Relaxed structures from a DFT study of these cases:
- an O vacancy with added N near the interface of amorphous Al2O3 on amorphous InGa3Zn2O8
- an O vacancy near the interface of amorphous Al2O3 on amorphous InGa3Zn2O8

They can include metastable forms and reference structures, such as a clean host or a free molecule. Learned potentials proposed many of the starting structures, and made any amorphous part.

A periodic cell (Al52Ga30In10NO157Zn20, charge -1), relaxed in r2SCAN:
270
Lattice="11 0 0 0 11 0 0 0 25.3497" pbc="T T T"
Ga 8.364 3.893 0.232
O 7.858 9.378 0.239
O 0.267 9.921 0.284
In 2.513 3.915 0.425
Zn 7.529 0.321 0.708
Zn 3.593 0.699 0.678
O 5.714 7.208 0.882
Ga 9.574 9.095 0.941
Ga 5.55 5.244 0.964
Ga 3.347 7.343 1.03
O 3.687 5.494 1.142
O 5.767 3.183 1.216
O 8.928 5.459 1.179
In 10.948 6.191 1.249
O 1.465 7.741 1.212
O 8.983 2.821 1.624
O 2.97 2.309 1.683
Zn 10.932 2.874 1.705
O 3.272 10.131 1.734
O 0.353 0.985 1.768
Zn 1.42 9.76 1.903
O 8.972 10.553 2.15
O 6.269 0.349 2.198
O 0.763 4.48 2.344
O 9.853 7.796 2.344
Ga 6.031 2.095 2.629
O 6.003 5.473 2.815
Zn 8.3 6.401 2.802
O 3.892 7.837 2.769
Ga 10.272 0.385 3.166
Ga 5.61 7.282 3.217
O 7.271 7.984 3.216
Zn 8.689 3.674 3.284
Ga 2.811 2.026 3.464
Ga 3.83 9.875 3.454
In 7.281 10.011 3.49
O 0.367 9.842 3.608
O 4.64 2.537 3.877
Zn 4.774 4.575 3.934
O 0.971 6.734 3.898
O 7.271 2.451 3.955
Ga 10.719 8.075 3.966
O 2.843 0.358 4.135
Ga 1.255 4.827 4.09
O 10.004 1.867 4.283
O 8.729 5.226 4.33
Zn 2.825 7.138 4.364
O 5.4 9.8 4.397
O 1.734 2.95 4.587
O 3.098 5.195 4.688
O 8.664 10.688 4.939
O 2.938 8.937 5.045
O 5.089 7.225 5.095
Zn 1.586 10.363 5.137
Ga 8.311 1.527 5.223
Ga 5.489 2.446 5.573
O 5.906 4.256 5.643
O 10.042 8.002 5.643
O 0.522 4.705 5.84
Zn 10.717 2.908 5.863
Ga 4.623 8.863 5.958
O 6.657 1.147 6.129
In 7.817 4.981 6.238
Zn 4.814 5.891 6.394
O 8.771 2.858 6.513
In 2.448 3.87 6.534
Zn 10.752 6.335 6.606
O 4.043 2.434 6.739
In 9.134 9.576 6.703
O 0.538 10.301 6.697
O 4.544 10.453 6.991
O 7.095 9.166 7.2
O 0.965 2.461 7.446
O 1.37 7.052 7.448
Ga 6.318 10.812 7.407
O 9.206 5.729 7.505
O 6.32 6.038 7.629
O 3.664 5.101 7.737
Zn 1.496 0.583 7.779
O 4.226 8.052 7.778
Ga 0.866 8.736 7.758
O 8.855 0.248 8.1
Ga 4.445 1.926 8.455
In 8.049 2.224 8.497
O 10.129 8.816 8.46
O 6.13 1.181 8.708
Zn 2.9 6.708 8.712
Ga 3.865 9.79 8.666
In 6.193 7.832 8.776
O 3.155 0.738 8.889
Ga 5.441 4.843 8.915
O 2.029 9.546 8.882
O 7.126 4.015 9.034
Ga 0.381 2.755 9.215
Zn 8.776 5.148 9.28
O 9.662 3.236 9.543
O 5.509 9.722 9.607
O 0.263 0.885 9.704
O 4.508 3.308 9.658
O 1.63 3.973 9.815
Ga 9.596 10.959 9.809
O 4.861 6.309 9.948
Ga 9.525 7.912 9.93
O 7.803 7.31 9.963
Zn 1.926 0.052 10.368
O 10.085 6.238 10.385
Zn 6.306 0.256 10.571
O 8.215 1.031 10.569
O 2.114 6.937 10.612
Ga 3.093 3.357 10.825
O 9.82 9.491 10.979
In 0.763 5.402 11.206
O 3.023 9.803 11.296
O 2.463 1.751 11.487
In 9.185 2.612 11.69
Zn 7.867 6.329 11.751
Ga 4.454 6.377 11.759
Ga 2.211 8.3 11.89
O 5.318 1.038 12.047
O 3.548 4.684 12.04
O 0.037 3.537 12.064
O 8.214 4.468 12.109
O 6.096 6.94 12.376
Zn 3.689 0.163 12.52
O 10.307 1.051 12.787
Ga 1.078 1.557 12.762
Ga 9.876 9.139 12.845
O 8.515 7.881 12.934
O 3.512 7.485 12.963
O 0.647 8.35 12.985
O 0.664 5.672 13.295
Ga 6.203 1.866 13.397
O 1.978 0.055 13.47
Ga 6.755 8.265 13.533
O 8.047 2.102 13.601
O 6.011 3.682 13.629
Zn 4.133 4.138 13.771
Al 7.849 4.115 13.81
O 6.586 10.067 13.761
Al 0.194 4.076 13.862
O 1.422 2.79 14.018
Al 0.72 7.09 14.283
O 9.741 10.05 14.433
Ga 9.465 0.96 14.574
O 9.553 3.998 14.55
O 7.524 5.661 14.715
Al 3.783 7.523 14.807
O 4.234 5.721 15.001
O 5.547 1.375 15.111
O 5.771 7.651 15.059
O 3.417 9.329 15.074
Al 2.048 10.492 15.116
O 2.126 6.842 15.259
O 10.347 7.316 15.327
Al 6.509 10.853 15.311
O 3.344 3.45 15.516
Al 5.923 5.811 15.599
Al 8.768 6.532 15.732
Al 1.537 2.526 15.801
O 0.868 4.319 15.803
Al 2.568 5.16 15.847
O 8.103 0.366 15.915
O 10.6 1.919 15.853
O 2.359 0.966 16.025
Al 9.983 9.03 15.956
O 0.73 9.678 16.015
O 8.293 8.274 16.059
Al 4.856 2.722 16.165
Al 9.857 3.585 16.361
O 5.905 4.141 16.428
O 5.781 9.826 16.521
Al 4.114 9.374 16.725
Al 6.642 8.239 16.752
O 8.186 2.858 16.896
O 9.056 5.193 16.861
O 4.097 7.663 17.006
O 6.756 6.435 17.104
Al 7.404 4.396 17.398
Al 8.064 1.223 17.474
O 2.635 5.324 17.596
O 2.971 10.214 17.645
O 4.417 1.964 17.657
O 1.657 2.594 17.748
Al 1.212 9.649 17.75
Al 2.786 1.048 17.901
Al 2.935 6.994 18.148
O 10.278 9.168 18.067
O 10.439 3.489 18.169
O 1.475 7.982 18.22
O 6.639 0.639 18.347
Al 1.27 4.357 18.36
O 9.463 0.838 18.488
Al 0.028 1.828 18.523
O 6.94 8.539 18.478
O 1.006 0.24 18.57
O 0.197 5.741 18.614
Al 7.345 6.769 18.942
Al 9.503 5.082 19.006
Al 10.844 7.452 18.955
N 7.608 4.809 19.12
O 9.108 6.948 19.086
Al 5.228 1.583 19.221
Al 9.544 10.259 19.337
Al 6.477 10.067 19.372
O 3.49 0.963 19.662
O 4.821 9.371 19.665
O 3.515 6.835 19.786
O 1.996 4.263 20.074
O 0.584 1.922 20.241
O 5.969 2.913 20.198
O 6.03 6.51 20.15
O 8.053 10.091 20.239
Al 1.097 0.171 20.467
Al 6.31 4.731 20.475
O 5.793 0.462 20.639
O 2.225 9.771 20.612
O 9.931 4.714 20.722
O 0.296 7.531 20.679
Al 4.994 7.867 20.663
Al 3.906 10.519 20.682
Al 3.037 5.522 20.841
O 10.547 10.339 20.758
Al 1.417 3.05 21.249
Al 6.631 1.837 21.499
O 4.451 4.665 21.459
Al 1.832 8.167 21.536
Al 0.145 5.86 21.553
O 6.298 8.642 21.701
O 3.681 8.181 21.924
Al 7.692 9.594 21.905
O 8.322 2.354 21.978
O 1.889 6.271 21.951
Al 8.937 4.217 22.136
O 7.267 4.898 22.073
O 2.799 2.438 22.242
O 1.096 0.423 22.273
O 0.562 3.983 22.433
O 4.01 10.929 22.51
Al 10.719 10.196 22.579
Al 4.221 3.409 22.667
O 9.189 9.079 22.722
O 9.9 6.062 22.803
O 7.195 0.111 22.884
O 5.707 2.464 22.884
Al 2.572 0.83 23.046
O 0.905 8.852 23.047
Al 8.522 1.376 23.471
Al 6.649 5.778 23.471
Al 4.282 7.935 23.529
O 5.09 6.427 23.621
Al 9.323 7.497 23.556
Al 5.469 10.795 23.552
O 10.03 0.5 23.878
O 9.322 3.778 23.941
Al 0.087 3.993 24.079
O 7.662 7.123 24.061
O 5.436 9.155 24.228
O 4.093 3.491 24.437
O 2.147 0.579 24.705
O 2.938 8.044 24.673
Al 5.753 2.604 24.782
Al 1.107 8.416 24.791
O 5.185 0.866 24.929
O 7.589 1.933 24.887
O 6.696 4.582 24.853
O 0.963 5.189 25.023
O 10.325 7.726 25.008
O 0.549 2.621 25.107
Al 6.651 8.186 25.099
Al 0.434 0.775 25.229

A periodic cell (Al52Ga30In10NO157Zn20, net moment 1 μB), relaxed in r2SCAN:
270
Lattice="11 0 0 0 11 0 0 0 25.3497" pbc="T T T"
Ga 8.369 3.905 0.23
O 7.864 9.39 0.241
O 0.287 9.918 0.285
In 2.514 3.913 0.431
Zn 7.563 0.343 0.72
Zn 3.601 0.695 0.691
O 5.622 7.208 0.776
Ga 9.586 9.102 0.936
Ga 5.541 5.242 0.971
Ga 3.425 7.349 1.016
O 5.773 3.197 1.214
O 3.683 5.479 1.167
O 8.945 5.465 1.167
O 1.507 7.737 1.211
In 10.976 6.198 1.265
O 8.979 2.824 1.617
O 2.983 2.308 1.685
Zn 10.927 2.878 1.701
O 3.292 10.118 1.734
O 0.365 0.996 1.767
Zn 1.442 9.721 1.905
O 8.985 10.565 2.144
O 6.272 0.359 2.188
O 0.771 4.474 2.345
O 9.86 7.806 2.34
Ga 6.032 2.103 2.625
O 6.006 5.507 2.811
Zn 8.3 6.414 2.773
O 3.918 7.832 2.789
O 7.257 8.003 3.13
Ga 10.291 0.388 3.161
Zn 8.686 3.692 3.273
Ga 5.614 7.291 3.313
Ga 2.815 2.023 3.464
Ga 3.847 9.873 3.456
In 7.284 10.021 3.475
O 0.378 9.842 3.606
O 4.643 2.547 3.873
O 7.276 2.463 3.945
Zn 4.764 4.581 3.908
O 0.951 6.73 3.891
Ga 10.711 8.083 3.968
O 2.86 0.355 4.136
Ga 1.261 4.824 4.091
O 10.014 1.865 4.283
O 8.726 5.25 4.31
Zn 2.798 7.146 4.34
O 5.414 9.789 4.406
O 1.749 2.955 4.593
O 3.104 5.217 4.687
O 8.655 10.692 4.934
O 2.946 8.928 5.05
Zn 1.598 10.361 5.135
Ga 8.315 1.537 5.208
O 5.144 7.234 5.152
Ga 5.489 2.462 5.568
O 5.905 4.271 5.625
O 10.042 8.013 5.648
O 0.524 4.709 5.841
Zn 10.718 2.909 5.861
Ga 4.619 8.865 5.976
O 6.66 1.166 6.126
In 7.817 5 6.213
Zn 4.81 5.868 6.401
O 8.765 2.88 6.495
In 2.445 3.87 6.54
Zn 10.753 6.34 6.601
O 4.05 2.442 6.744
In 9.129 9.587 6.694
O 0.557 10.309 6.699
O 4.538 10.46 7.002
O 7.095 9.176 7.215
O 0.962 2.461 7.445
Ga 6.316 10.823 7.387
O 9.193 5.756 7.493
O 1.348 7.062 7.477
O 6.32 6.025 7.643
O 3.655 5.099 7.747
Zn 1.517 0.594 7.77
O 4.222 8.059 7.788
Ga 0.865 8.755 7.771
O 8.861 0.268 8.075
Ga 4.449 1.928 8.457
In 8.039 2.227 8.465
O 10.124 8.868 8.477
O 6.13 1.172 8.707
Zn 2.907 6.721 8.694
Ga 3.866 9.796 8.682
In 6.191 7.831 8.775
O 3.152 0.751 8.908
Ga 5.452 4.84 8.932
O 2.032 9.547 8.904
O 7.13 4.005 9.075
Ga 0.375 2.748 9.214
Zn 8.783 5.138 9.255
O 9.651 3.228 9.517
O 5.492 9.705 9.639
O 0.257 0.886 9.715
O 4.516 3.304 9.668
O 1.64 3.964 9.798
Ga 9.6 10.938 9.776
Ga 9.52 7.913 9.917
O 4.872 6.308 9.956
O 7.798 7.318 9.975
Zn 1.913 0.063 10.376
O 10.098 6.24 10.352
Zn 6.303 0.242 10.569
O 8.213 1 10.56
O 2.156 6.95 10.618
Ga 3.096 3.355 10.823
O 9.813 9.484 10.983
In 0.791 5.424 11.146
O 3.008 9.83 11.325
O 2.458 1.77 11.532
In 9.143 2.595 11.646
Zn 7.843 6.318 11.728
Ga 4.432 6.383 11.752
Ga 2.216 8.316 11.896
O 5.316 1.043 12.045
O 0.006 3.537 11.964
O 3.523 4.693 12.039
O 8.234 4.475 12.129
O 6.081 6.915 12.398
Zn 3.68 0.187 12.535
O 10.299 1.101 12.816
Ga 1.081 1.57 12.805
Ga 9.866 9.113 12.83
O 3.505 7.487 12.979
O 8.512 7.847 12.951
O 0.649 8.341 12.983
O 0.653 5.653 13.264
Ga 6.185 1.896 13.381
O 1.965 0.078 13.507
Ga 6.75 8.254 13.518
O 8.031 2.131 13.606
O 5.996 3.708 13.622
Al 0.087 4.063 13.682
O 6.58 10.05 13.75
Al 7.836 4.109 13.816
Zn 4.12 4.165 13.768
O 1.322 2.864 14.059
Al 0.729 7.065 14.255
O 9.74 10.04 14.411
Ga 9.459 0.962 14.573
O 9.566 4.038 14.566
O 7.513 5.63 14.771
Al 3.758 7.515 14.818
O 4.231 5.728 15.02
O 5.532 1.39 15.094
O 5.797 7.637 15.083
O 3.378 9.314 15.084
Al 2.018 10.489 15.147
O 2.109 6.805 15.263
O 10.36 7.3 15.301
Al 6.495 10.872 15.281
O 3.322 3.45 15.501
Al 5.905 5.815 15.627
Al 8.805 6.504 15.706
Al 1.492 2.523 15.836
O 8.094 0.367 15.894
O 10.582 1.911 15.868
Al 2.572 5.145 15.883
Al 9.982 9.01 15.907
O 2.338 0.97 16.036
O 0.88 4.291 16.09
O 8.309 8.235 16.066
O 0.695 9.677 16.06
Al 4.829 2.719 16.161
Al 9.9 3.592 16.373
O 5.879 4.143 16.437
O 5.762 9.843 16.482
Al 6.632 8.262 16.696
Al 4.103 9.387 16.721
O 8.187 2.862 16.886
O 9.055 5.191 16.883
O 4.12 7.675 17.006
O 6.754 6.415 17.191
Al 7.407 4.405 17.328
Al 8.069 1.219 17.459
O 2.708 5.331 17.624
O 2.952 10.208 17.65
O 4.4 1.967 17.658
O 1.64 2.543 17.801
Al 1.199 9.621 17.797
Al 2.773 1.038 17.92
O 10.4 3.457 18.21
Al 2.972 7 18.162
O 1.493 7.953 18.243
O 10.274 9.096 18.158
O 6.633 0.657 18.327
Al 1.268 4.357 18.252
O 6.959 8.642 18.414
O 9.456 0.814 18.484
O 0.979 0.208 18.609
Al 0.023 1.81 18.563
O 0.183 5.732 18.584
Al 7.318 6.981 18.91
Al 9.559 4.999 19.013
Al 10.834 7.425 18.969
N 7.623 4.602 19.146
O 9.035 6.819 19.113
Al 5.225 1.584 19.215
Al 6.474 10.124 19.385
Al 9.551 10.254 19.367
O 3.502 0.941 19.666
O 4.841 9.364 19.668
O 3.578 6.829 19.791
O 1.973 4.273 20.039
O 6.086 6.482 20.067
O 6.025 2.913 20.17
O 8.05 10.08 20.246
O 0.568 1.908 20.278
Al 1.078 0.161 20.5
Al 6.251 4.726 20.527
O 5.814 0.471 20.625
O 2.2 9.751 20.598
O 9.935 4.688 20.736
O 0.269 7.498 20.689
Al 5.006 7.85 20.665
Al 3.881 10.482 20.686
Al 3.031 5.508 20.803
O 10.527 10.342 20.801
Al 1.416 3.068 21.233
O 4.467 4.641 21.395
Al 6.653 1.822 21.504
Al 1.822 8.163 21.544
Al 0.158 5.832 21.58
O 6.349 8.571 21.661
O 1.915 6.279 21.93
O 3.69 8.227 21.905
Al 7.697 9.579 21.916
O 8.331 2.362 21.98
O 7.263 4.91 22.067
O 2.798 2.453 22.229
Al 8.934 4.226 22.154
O 1.111 0.401 22.297
O 0.593 4.019 22.435
O 4.017 10.944 22.495
Al 10.718 10.19 22.615
Al 4.22 3.419 22.662
O 9.187 9.072 22.746
O 9.886 6.048 22.808
O 7.191 0.119 22.864
O 5.708 2.477 22.863
Al 2.584 0.846 23.051
O 0.904 8.832 23.051
Al 8.536 1.387 23.475
Al 6.65 5.791 23.475
O 5.074 6.407 23.488
Al 4.29 7.931 23.506
Al 9.326 7.487 23.574
Al 5.466 10.817 23.55
O 10.034 0.499 23.892
O 9.333 3.764 23.94
Al 0.098 3.997 24.082
O 7.658 7.127 24.078
O 5.455 9.161 24.18
O 4.098 3.508 24.427
O 2.166 0.588 24.709
O 2.958 8.037 24.659
Al 5.755 2.618 24.777
O 6.696 4.592 24.848
Al 1.13 8.403 24.798
O 5.176 0.885 24.92
O 7.586 1.939 24.88
O 0.969 5.195 25.024
O 10.339 7.723 25.015
O 0.563 2.624 25.103
Al 6.651 8.212 25.097
Al 0.455 0.776 25.24

A periodic cell (Al52Ga30In10NO157Zn20, charge +1), relaxed in r2SCAN:
270
Lattice="11 0 0 0 11 0 0 0 25.3497" pbc="T T T"
O 7.886 9.325 0.24
Ga 8.375 4.021 0.332
O 0.338 9.888 0.322
In 2.543 3.869 0.471
Zn 7.556 0.264 0.635
Zn 3.66 0.658 0.719
O 5.606 7.116 0.708
Ga 5.553 5.181 0.983
Ga 3.475 7.3 1.013
Ga 9.62 9.082 0.954
O 5.848 3.168 1.2
O 3.702 5.423 1.201
O 9.004 5.544 1.162
O 1.565 7.726 1.23
In 0.056 6.202 1.323
O 9.012 2.865 1.608
O 3.039 2.26 1.695
Zn 10.951 2.859 1.733
O 3.338 10.066 1.725
O 0.398 0.991 1.802
Zn 1.489 9.674 1.946
O 6.29 0.319 2.138
O 9.017 10.553 2.123
O 0.837 4.44 2.33
O 9.903 7.804 2.357
Ga 6.067 2.055 2.615
O 6.046 5.47 2.806
Zn 8.355 6.408 2.822
O 3.975 7.789 2.779
O 7.271 7.989 3.047
Ga 10.307 0.355 3.188
Zn 8.736 3.618 3.341
Ga 5.657 7.247 3.338
Ga 3.897 9.831 3.449
In 7.317 10.002 3.443
Ga 2.855 1.983 3.474
O 0.416 9.827 3.626
O 0.974 6.696 3.838
O 7.312 2.394 3.925
O 4.683 2.504 3.861
Zn 4.803 4.538 3.909
Ga 10.754 8.068 3.987
O 2.905 0.311 4.125
Ga 1.308 4.789 4.087
O 10.02 1.871 4.272
O 8.744 5.215 4.318
Zn 2.822 7.115 4.311
O 5.464 9.757 4.396
O 1.786 2.926 4.584
O 3.14 5.199 4.668
O 8.708 10.66 4.903
O 2.996 8.885 5.026
Ga 8.325 1.489 5.222
O 5.219 7.202 5.159
Zn 1.663 10.331 5.154
Ga 5.493 2.407 5.575
O 5.921 4.213 5.617
O 10.055 7.969 5.644
O 0.544 4.688 5.817
Zn 10.695 2.916 5.882
Ga 4.668 8.834 5.971
O 6.671 1.111 6.117
In 7.812 4.978 6.222
Zn 4.809 5.83 6.38
O 8.758 2.845 6.494
In 2.446 3.825 6.538
Zn 10.771 6.303 6.622
O 4.043 2.39 6.729
In 9.123 9.54 6.683
O 0.593 10.276 6.694
O 4.545 10.436 6.987
O 7.086 9.132 7.188
O 0.946 2.454 7.441
Ga 6.324 10.785 7.404
O 9.216 5.692 7.489
O 1.376 7.032 7.463
O 6.326 5.98 7.617
O 3.658 5.055 7.715
Zn 1.487 0.588 7.77
O 4.237 8.031 7.753
Ga 0.882 8.723 7.769
O 8.83 0.229 8.058
Ga 4.429 1.885 8.449
O 10.129 8.81 8.428
In 8.017 2.208 8.464
O 6.115 1.15 8.698
Zn 2.929 6.688 8.674
Ga 3.859 9.761 8.656
In 6.187 7.787 8.762
O 3.127 0.71 8.896
Ga 5.443 4.798 8.907
O 2.042 9.474 8.937
O 7.121 3.983 9.095
Ga 0.356 2.747 9.212
Zn 8.773 5.144 9.27
O 9.629 3.21 9.51
O 4.492 3.273 9.645
O 5.49 9.676 9.614
O 0.24 0.868 9.684
O 1.613 3.962 9.793
Ga 9.571 10.94 9.765
O 4.828 6.28 9.877
O 7.821 7.22 9.912
Ga 9.531 7.871 9.877
O 10.168 6.23 10.313
Zn 1.886 0.032 10.367
O 8.181 0.993 10.541
Zn 6.266 0.223 10.569
O 2.242 6.926 10.678
Ga 3.074 3.336 10.797
O 9.799 9.461 10.921
In 0.817 5.414 11.193
O 2.965 9.834 11.364
O 2.403 1.778 11.521
In 9.088 2.621 11.611
Zn 7.742 6.323 11.724
Ga 4.28 6.429 11.65
Ga 2.153 8.336 11.943
O 5.242 1.099 11.976
O 10.957 3.548 11.98
O 3.446 4.7 11.999
O 8.228 4.507 12.14
O 5.965 6.976 12.257
Zn 3.619 0.228 12.537
O 10.233 1.137 12.768
Ga 1.014 1.618 12.781
Ga 9.797 9.083 12.756
O 8.398 7.887 12.878
O 3.44 7.488 12.986
O 0.57 8.303 12.998
Ga 6.13 1.943 13.302
O 0.585 5.637 13.309
Ga 6.616 8.296 13.408
O 1.881 0.115 13.492
O 7.975 2.163 13.573
O 5.953 3.747 13.605
O 6.498 10.107 13.631
Al 10.967 4.068 13.709
Zn 4.091 4.242 13.721
Al 7.787 4.141 13.817
O 1.168 2.855 14.104
Al 0.637 7.039 14.312
O 9.741 10.07 14.294
Ga 9.406 0.982 14.506
O 9.477 4.041 14.668
O 7.454 5.671 14.708
Al 3.731 7.533 14.781
O 5.46 1.403 14.995
O 4.207 5.744 15.035
O 5.687 7.719 14.966
O 3.266 9.329 15.064
Al 1.909 10.507 15.121
Al 6.434 10.898 15.174
O 2.069 6.824 15.273
O 10.215 7.267 15.317
O 3.249 3.453 15.41
Al 5.896 5.801 15.625
Al 9.92 9.032 15.746
O 8.055 0.336 15.793
Al 8.544 6.609 15.812
O 10.463 1.909 15.919
Al 1.408 2.542 15.856
Al 2.57 5.164 15.871
O 2.243 0.97 16.041
O 8.244 8.428 16.017
Al 4.707 2.682 16.052
O 0.603 9.682 16.071
O 0.916 4.324 16.174
O 5.678 9.93 16.413
Al 9.687 3.526 16.453
O 5.749 4.107 16.453
Al 6.536 8.374 16.637
Al 4.03 9.435 16.657
O 6.793 6.636 16.943
O 8.052 2.74 16.959
O 8.956 5.244 17.007
O 4.16 7.742 17.024
Al 8.098 1.062 17.403
O 4.371 1.918 17.57
O 2.781 5.343 17.617
O 2.929 10.217 17.673
O 1.626 2.546 17.821
Al 6.872 3.776 17.758
Al 1.152 9.638 17.818
Al 2.742 1.032 17.92
O 6.619 0.607 18.245
O 10.37 3.477 18.204
Al 1.3 4.373 18.164
Al 3.024 7.015 18.153
N 8.034 5.029 18.271
O 1.56 7.982 18.276
O 10.377 9.149 18.326
O 6.936 8.63 18.385
O 9.44 0.771 18.512
O 0.994 0.245 18.645
Al 0.003 1.825 18.579
O 0.295 5.78 18.608
Al 7.462 6.879 18.722
Al 9.708 5.117 19.006
Al 10.914 7.496 19.026
Al 5.246 1.663 19.134
O 9.177 6.988 19.175
O 6.076 3.395 19.341
Al 6.522 10.132 19.299
Al 9.525 10.231 19.45
O 3.555 0.96 19.654
O 3.662 6.801 19.791
O 6.177 6.357 19.887
O 4.963 9.456 19.851
O 1.97 4.261 20.032
O 0.523 1.92 20.307
O 7.992 10.055 20.299
Al 1.021 0.168 20.527
O 5.963 0.898 20.558
Al 6.048 4.752 20.585
Al 5.095 7.8 20.642
O 2.164 9.754 20.614
O 9.89 4.723 20.71
Al 3.797 10.487 20.676
Al 3.017 5.492 20.775
O 0.327 7.488 20.764
O 10.477 10.375 20.889
Al 1.422 3.063 21.227
O 4.436 4.527 21.352
Al 0.179 5.827 21.599
Al 1.851 8.163 21.594
O 6.454 8.244 21.715
Al 6.86 1.495 21.889
O 3.722 8.197 21.892
Al 7.668 9.43 21.939
O 7.253 4.859 21.985
O 1.952 6.23 21.963
O 8.448 2.333 22.088
Al 8.968 4.265 22.146
O 1.112 0.411 22.319
O 2.788 2.463 22.265
O 0.536 4 22.416
O 4.014 10.946 22.457
Al 4.237 3.376 22.708
Al 10.716 10.196 22.679
O 9.857 5.965 22.842
O 9.194 9.045 22.801
O 6.981 10.918 22.786
O 5.786 2.529 22.851
Al 2.587 0.843 23.064
O 0.934 8.844 23.085
Al 6.664 5.759 23.436
O 5.043 6.241 23.398
Al 4.292 7.788 23.484
Al 9.339 7.451 23.613
Al 5.382 10.68 23.583
Al 8.973 1.848 23.728
O 10.141 0.55 24.002
O 9.399 3.656 24.005
Al 0.187 4.009 24.107
O 7.667 7.069 24.086
O 5.426 9.034 24.186
O 4.139 3.451 24.461
O 2.968 7.923 24.637
O 2.227 0.553 24.727
Al 5.817 2.567 24.773
O 6.76 4.57 24.825
Al 1.167 8.375 24.82
O 5.199 0.837 24.891
O 7.619 1.87 24.853
O 1.023 5.209 25.035
O 10.383 7.694 25.024
O 0.643 2.62 25.114
Al 6.668 8.152 25.115
Al 0.542 0.744 25.31
